Relaxed structures from a DFT study of atomic H adsorbed on Ru(0001) precovered with 5.9 Cl per nm²

They can include metastable forms and reference structures, such as a clean host or a free molecule. Learned potentials proposed many of the starting structures, and made any amorphous part.

A slab (Cl6HRu64), relaxed in rev-vdW-DF2 with the first 32 atoms held:
71
Lattice="10.8425 0 0 -5.4212 9.3898 0 0 0 22.5" pbc="T T F"
Ru 0 1.565 6
Ru 2.711 1.565 6
Ru 5.421 1.565 6
Ru 8.132 1.565 6
Ru -1.355 3.912 6
Ru 1.355 3.912 6
Ru 4.066 3.912 6
Ru 6.777 3.912 6
Ru -2.711 6.26 6
Ru 0 6.26 6
Ru 2.711 6.26 6
Ru 5.421 6.26 6
Ru -4.066 8.607 6
Ru -1.355 8.607 6
Ru 1.355 8.607 6
Ru 4.066 8.607 6
Ru 1.355 0.783 8.138
Ru 4.066 0.783 8.138
Ru 6.777 0.783 8.138
Ru 9.487 0.783 8.138
Ru 0 3.13 8.138
Ru 2.711 3.13 8.138
Ru 5.421 3.13 8.138
Ru 8.132 3.13 8.138
Ru -1.355 5.477 8.138
Ru 1.355 5.477 8.138
Ru 4.066 5.477 8.138
Ru 6.777 5.477 8.138
Ru -2.711 7.825 8.138
Ru 0 7.825 8.138
Ru 2.711 7.825 8.138
Ru 5.421 7.825 8.138
Ru 0.008 1.57 10.266
Ru 2.726 1.565 10.288
Ru 5.425 1.564 10.302
Ru 8.118 1.565 10.278
Ru -1.352 3.912 10.252
Ru 1.362 3.906 10.264
Ru 4.067 3.9 10.269
Ru 6.783 3.906 10.266
Ru -2.704 6.261 10.278
Ru -0.002 6.262 10.282
Ru 2.719 6.257 10.272
Ru 5.428 6.259 10.272
Ru -4.056 8.594 10.264
Ru -1.35 8.606 10.269
Ru 1.359 8.607 10.253
Ru 4.072 8.598 10.258
Ru 1.334 0.778 12.302
Ru 9.5 0.766 12.294
Ru 8.156 3.138 12.319
Ru -0.029 3.151 12.314
Ru 2.678 3.157 12.338
Ru -1.361 5.45 12.325
Ru 1.377 5.439 12.317
Ru 4.095 5.482 12.311
Ru 6.767 5.479 12.311
Ru -2.68 7.842 12.331
Ru 0.026 7.828 12.326
Ru 2.699 7.828 12.31
Ru 5.415 7.861 12.319
Ru 4.033 0.738 12.377
Ru 6.802 0.738 12.369
Ru 5.435 3.189 12.361
H 5.418 1.628 13.321
Cl -1.443 3.916 14.28
Cl 5.529 4.756 14.279
Cl 1.493 8.515 14.293
Cl 5.309 9.374 14.265
Cl 2.076 4.327 14.386
Cl -2.097 8.937 14.403

A slab (Cl6HRu64), relaxed in rev-vdW-DF2 with the first 32 atoms held:
71
Lattice="10.8425 0 0 -5.4212 9.3898 0 0 0 22.5" pbc="T T F"
Ru 0 1.565 6
Ru 2.711 1.565 6
Ru 5.421 1.565 6
Ru 8.132 1.565 6
Ru -1.355 3.912 6
Ru 1.355 3.912 6
Ru 4.066 3.912 6
Ru 6.777 3.912 6
Ru -2.711 6.26 6
Ru 0 6.26 6
Ru 2.711 6.26 6
Ru 5.421 6.26 6
Ru -4.066 8.607 6
Ru -1.355 8.607 6
Ru 1.355 8.607 6
Ru 4.066 8.607 6
Ru 1.355 0.783 8.138
Ru 4.066 0.783 8.138
Ru 6.777 0.783 8.138
Ru 9.487 0.783 8.138
Ru 0 3.13 8.138
Ru 2.711 3.13 8.138
Ru 5.421 3.13 8.138
Ru 8.132 3.13 8.138
Ru -1.355 5.477 8.138
Ru 1.355 5.477 8.138
Ru 4.066 5.477 8.138
Ru 6.777 5.477 8.138
Ru -2.711 7.825 8.138
Ru 0 7.825 8.138
Ru 2.711 7.825 8.138
Ru 5.421 7.825 8.138
Ru 1.361 3.911 10.249
Ru 5.431 1.547 10.286
Ru 0.005 1.554 10.28
Ru 2.72 1.56 10.266
Ru 8.134 1.558 10.254
Ru -1.353 3.909 10.27
Ru 4.07 3.899 10.267
Ru 6.788 3.912 10.258
Ru -2.706 6.256 10.272
Ru 0.013 6.258 10.265
Ru 2.709 6.269 10.281
Ru 5.438 6.264 10.264
Ru -4.059 8.604 10.279
Ru -1.344 8.61 10.271
Ru 1.358 8.608 10.302
Ru 4.074 8.605 10.269
Ru 1.394 0.775 12.329
Ru 4.031 0.796 12.34
Ru 9.476 0.802 12.327
Ru 2.682 3.141 12.312
Ru 5.429 3.14 12.303
Ru 8.139 3.117 12.309
Ru 0.034 3.151 12.312
Ru 1.361 5.448 12.318
Ru 6.756 5.444 12.32
Ru -1.356 5.484 12.31
Ru 4.093 5.459 12.293
Ru -2.7 7.798 12.312
Ru 5.396 7.838 12.331
Ru 6.806 0.825 12.373
Ru -0.045 7.784 12.362
Ru 2.772 7.817 12.374
H 1.313 8.564 13.318
Cl 8.161 1.725 14.292
Cl 1.321 3.983 14.28
Cl 5.491 4.605 14.265
Cl -1.346 6.911 14.281
Cl 2.707 0.705 14.384
Cl 4.156 7.788 14.4

A slab (Cl6HRu64), relaxed in rev-vdW-DF2 with the first 32 atoms held:
71
Lattice="10.8425 0 0 -5.4212 9.3898 0 0 0 22.5" pbc="T T F"
Ru 0 1.565 6
Ru 2.711 1.565 6
Ru 5.421 1.565 6
Ru 8.132 1.565 6
Ru -1.355 3.912 6
Ru 1.355 3.912 6
Ru 4.066 3.912 6
Ru 6.777 3.912 6
Ru -2.711 6.26 6
Ru 0 6.26 6
Ru 2.711 6.26 6
Ru 5.421 6.26 6
Ru -4.066 8.607 6
Ru -1.355 8.607 6
Ru 1.355 8.607 6
Ru 4.066 8.607 6
Ru 1.355 0.783 8.138
Ru 4.066 0.783 8.138
Ru 6.777 0.783 8.138
Ru 9.487 0.783 8.138
Ru 0 3.13 8.138
Ru 2.711 3.13 8.138
Ru 5.421 3.13 8.138
Ru 8.132 3.13 8.138
Ru -1.355 5.477 8.138
Ru 1.355 5.477 8.138
Ru 4.066 5.477 8.138
Ru 6.777 5.477 8.138
Ru -2.711 7.825 8.138
Ru 0 7.825 8.138
Ru 2.711 7.825 8.138
Ru 5.421 7.825 8.138
Ru 1.36 3.909 10.249
Ru 0.007 1.553 10.279
Ru 2.718 1.562 10.269
Ru 5.429 1.551 10.291
Ru 8.134 1.555 10.252
Ru -1.354 3.907 10.27
Ru 4.072 3.9 10.279
Ru 6.782 3.912 10.26
Ru -2.711 6.258 10.271
Ru 0.011 6.26 10.262
Ru 2.706 6.268 10.273
Ru 5.44 6.262 10.265
Ru -4.061 8.61 10.283
Ru -1.347 8.611 10.272
Ru 1.351 8.614 10.292
Ru 4.075 8.61 10.267
Ru 1.387 0.776 12.338
Ru 4.03 0.799 12.342
Ru 9.486 0.799 12.329
Ru 0.035 3.148 12.313
Ru 2.684 3.146 12.316
Ru 5.442 3.146 12.324
Ru 8.138 3.106 12.306
Ru 1.354 5.447 12.314
Ru 6.762 5.43 12.331
Ru -1.357 5.487 12.303
Ru 4.072 5.498 12.295
Ru -2.705 7.801 12.315
Ru 2.748 7.811 12.345
Ru 5.394 7.826 12.324
Ru 6.807 0.822 12.374
Ru -0.049 7.784 12.36
H 1.302 8.57 13.315
Cl 8.242 1.631 14.285
Cl 1.322 3.988 14.282
Cl -1.338 6.903 14.281
Cl 4.078 7.239 14.302
Cl 2.705 0.686 14.386
Cl 5.918 4.384 14.367

A slab (Cl6HRu64), relaxed in rev-vdW-DF2 with the first 32 atoms held:
71
Lattice="10.8425 0 0 -5.4212 9.3898 0 0 0 22.5" pbc="T T F"
Ru 0 1.565 6
Ru 2.711 1.565 6
Ru 5.421 1.565 6
Ru 8.132 1.565 6
Ru -1.355 3.912 6
Ru 1.355 3.912 6
Ru 4.066 3.912 6
Ru 6.777 3.912 6
Ru -2.711 6.26 6
Ru 0 6.26 6
Ru 2.711 6.26 6
Ru 5.421 6.26 6
Ru -4.066 8.607 6
Ru -1.355 8.607 6
Ru 1.355 8.607 6
Ru 4.066 8.607 6
Ru 1.355 0.783 8.138
Ru 4.066 0.783 8.138
Ru 6.777 0.783 8.138
Ru 9.487 0.783 8.138
Ru 0 3.13 8.138
Ru 2.711 3.13 8.138
Ru 5.421 3.13 8.138
Ru 8.132 3.13 8.138
Ru -1.355 5.477 8.138
Ru 1.355 5.477 8.138
Ru 4.066 5.477 8.138
Ru 6.777 5.477 8.138
Ru -2.711 7.825 8.138
Ru 0 7.825 8.138
Ru 2.711 7.825 8.138
Ru 5.421 7.825 8.138
Ru 4.065 3.906 10.247
Ru -2.708 6.257 10.249
Ru 0.013 1.561 10.269
Ru 2.711 1.569 10.284
Ru 5.43 1.56 10.268
Ru 8.133 1.556 10.272
Ru -1.345 3.91 10.26
Ru 1.363 3.901 10.285
Ru 6.773 3.907 10.274
Ru 0.008 6.245 10.266
Ru 2.721 6.259 10.277
Ru 5.417 6.266 10.294
Ru -4.059 8.61 10.258
Ru -1.358 8.611 10.278
Ru 1.369 8.611 10.26
Ru 4.069 8.6 10.302
Ru 1.357 0.758 12.331
Ru 4.1 0.785 12.328
Ru 6.739 0.791 12.34
Ru 9.473 0.814 12.318
Ru -0.024 3.118 12.324
Ru 2.729 3.144 12.335
Ru 5.4 3.144 12.319
Ru 8.146 3.114 12.305
Ru -1.376 5.479 12.308
Ru 1.342 5.482 12.318
Ru 6.819 5.487 12.319
Ru -2.716 7.786 12.315
Ru 0.024 7.799 12.292
Ru 4.072 5.445 12.352
Ru 2.677 7.805 12.364
Ru 5.46 7.865 12.38
H 4.127 7.035 13.344
Cl -1.398 2.422 14.268
Cl 4.023 3.929 14.286
Cl -2.648 6.132 14.286
Cl 1.312 6.94 14.282
Cl 5.415 0.697 14.385
Cl -4.625 9.068 14.404
